Relaxed crystal structures

MgCO3 (R-3c), relaxed in PBE:
{"group": "R-3c", "cell": {"a": 4.687, "c": 15.228}, "sites": [["Mg", "6b", 0, 0, 0], ["C", "6a", 0, 0, 0.25], ["O", "18e", 0.2761, 0, 0.25]]}

MgC2 (P42/mnm), relaxed in PBE:
{"group": "P4_2/mnm", "cell": {"a": 3.946, "c": 4.989}, "sites": [["Mg", "2a", 0, 0, 0], ["C", "4f", 0.3877, 0.3877, 0]]}

Mg2As2O7 (C2/m), relaxed in PBE:
{"group": "C2/m", "cell": {"a": 6.647, "b": 8.656, "c": 4.829, "beta": 103.57}, "sites": [["Mg", "4h", 0, 0.3109, 0.5], ["As", "4i", 0.2343, 0, 0.8999], ["O", "2a", 0, 0, 0], ["O", "4i", 0.4032, 0, 0.2253], ["O", "8j", 0.2332, 0.1637, 0.7077]]}

Mg3TeO6 (R-3), relaxed in PBE:
{"group": "R-3", "cell": {"a": 8.701, "c": 10.473}, "sites": [["Mg", "18f", 0.0404, 0.2646, 0.2117], ["Te", "3a", 0, 0, 0], ["Te", "3b", 0, 0, 0.5], ["O", "18f", 0.0306, 0.203, 0.4009], ["O", "18f", 0.186, 0.1605, 0.1161]]}

Mg4OTe3 (P-43m), relaxed in PBE:
{"group": "P-43m", "cell": {"a": 6.937}, "sites": [["O", "1a", 0, 0, 0], ["Mg", "4e", 0.1634, 0.1634, 0.1634], ["Te", "3d", 0.5, 0, 0]]}

Mg2MoO5 (C2/c), relaxed in PBE:
{"group": "C2/c", "cell": {"a": 9.569, "b": 11.782, "c": 5.746, "beta": 116.74}, "sites": [["Mg", "8f", 0.8865, 0.0833, 0.9136], ["Mo", "4e", 0, 0.3388, 0.25], ["O", "4e", 0, -0.001, 0.25], ["O", "8f", 0.9317, 0.248, 0.9748], ["O", "8f", 0.8428, 0.4239, 0.2353]]}

MgMoO4 (F-43m), relaxed in PBE:
{"group": "F-43m", "cell": {"a": 8.605}, "sites": [["Mg", "4a", 0, 0, 0], ["Mo", "4c", 0.25, 0.25, 0.25], ["O", "16e", 0.1312, 0.1312, 0.1312]]}

Mg4O(AsO4)2 (P-4m2), relaxed in PBE:
{"group": "P-4m2", "cell": {"a": 5.874, "c": 8.296}, "sites": [["O", "1a", 0, 0, 0], ["As", "1b", 0.5, 0.5, 0], ["As", "1d", 0, 0, 0.5], ["Mg", "4j", 0.2602, 0, 0.1535], ["O", "4j", 0.2309, 0, 0.3772], ["O", "4k", 0.2436, 0.5, 0.9006]]}

Mg4MoSiO9 (P-4m2), relaxed in PBE:
{"group": "P-4m2", "cell": {"a": 5.807, "c": 8.43}, "sites": [["O", "1a", 0, 0, 0], ["Si", "1b", 0.5, 0.5, 0], ["Mo", "1d", 0, 0, 0.5], ["Mg", "4j", 0.2744, 0, 0.1385], ["O", "4j", 0.2397, 0, 0.3702], ["O", "4k", 0.2511, 0.5, 0.9024]]}

MgCrO4 (Cmcm), relaxed in PBE:
{"group": "Cmcm", "cell": {"a": 5.53, "b": 8.468, "c": 6.488}, "sites": [["Mg", "4a", 0, 0, 0], ["Cr", "4c", 0, 0.356, 0.25], ["O", "8f", 0, 0.2444, 0.0473], ["O", "8g", 0.2524, 0.4692, 0.25]]}

Mg4Cr3O13 (I-42m), relaxed in PBE:
{"group": "I-42m", "cell": {"a": 7.047, "c": 13.152}, "sites": [["O", "2a", 0, 0, 0], ["Cr", "2b", 0, 0, 0.5], ["Cr", "4d", 0, 0.5, 0.25], ["Mg", "8i", 0.1633, 0.1633, 0.0932], ["O", "8i", 0.3616, 0.3616, 0.0693], ["O", "16j", 0.3105, 0.9868, 0.1768]]}

MgTeO3 (P21/c), relaxed in PBE:
{"group": "P2_1/c", "cell": {"a": 6.349, "b": 7.534, "c": 6.369, "beta": 98.15}, "sites": [["Mg", "4e", 0.183, 0.1095, 0.143], ["Te", "4e", 0.2794, 0.9389, 0.6297], ["O", "4e", 0.1283, 0.9679, 0.8647], ["O", "4e", 0.1784, 0.1548, 0.4877], ["O", "4e", 0.547, 0.0285, 0.7512]]}

Mg2Sb2O5 (C2/c), relaxed in PBE:
{"group": "C2/c", "cell": {"a": 14.793, "b": 8.082, "c": 5.602, "beta": 89.9}, "sites": [["Mg", "8f", 0.3038, 0.3861, 0.1087], ["Sb", "8f", 0.3983, 0.2114, 0.5966], ["O", "8f", 0.325, 0.1964, 0.8883], ["O", "8f", 0.3349, 0.4027, 0.4514], ["O", "4e", 0, 0.1656, 0.25]]}

Mg2As2O5 (C2/c), relaxed in PBE:
{"group": "C2/c", "cell": {"a": 13.849, "b": 7.987, "c": 5.57, "beta": 91.34}, "sites": [["Mg", "8f", 0.3093, 0.3845, 0.1231], ["As", "8f", 0.3979, 0.2216, 0.6161], ["O", "8f", 0.3272, 0.2066, 0.8781], ["O", "8f", 0.3405, 0.3983, 0.4712], ["O", "4e", 0, 0.1614, 0.25]]}

Mg2As2O5 (C2/c), relaxed in PBE:
{"group": "C2/c", "cell": {"a": 11.961, "b": 5.279, "c": 9.887, "beta": 98.41}, "sites": [["Mg", "8f", 0.2476, 0.3454, 0.1408], ["As", "8f", 0.4121, 0.8186, 0.1102], ["O", "8f", 0.3332, 0.0897, 0.0481], ["O", "8f", 0.3149, 0.6716, 0.2103], ["O", "4e", 0, 0.4885, 0.25]]}

Mg2Sb2O5 (C2/c), relaxed in PBE:
{"group": "C2/c", "cell": {"a": 13.02, "b": 5.361, "c": 9.823, "beta": 97.26}, "sites": [["Mg", "8f", 0.2468, 0.3272, 0.1422], ["Sb", "8f", 0.4099, 0.7952, 0.0953], ["O", "8f", 0.3329, 0.1014, 0.042], ["O", "8f", 0.3096, 0.648, 0.2093], ["O", "4e", 0, 0.4577, 0.25]]}

Mg2As2O5 (C2/c), relaxed in PBE:
{"group": "C2/c", "cell": {"a": 10.165, "b": 5.487, "c": 11.549, "beta": 97.47}, "sites": [["Mg", "8f", 0.1178, 0.1465, 0.0009], ["As", "8f", 0.8629, 0.3352, 0.169], ["O", "8f", 0.9564, 0.1551, 0.0787], ["O", "8f", 0.8039, 0.5746, 0.0721], ["O", "4e", 0, 0.5082, 0.25]]}
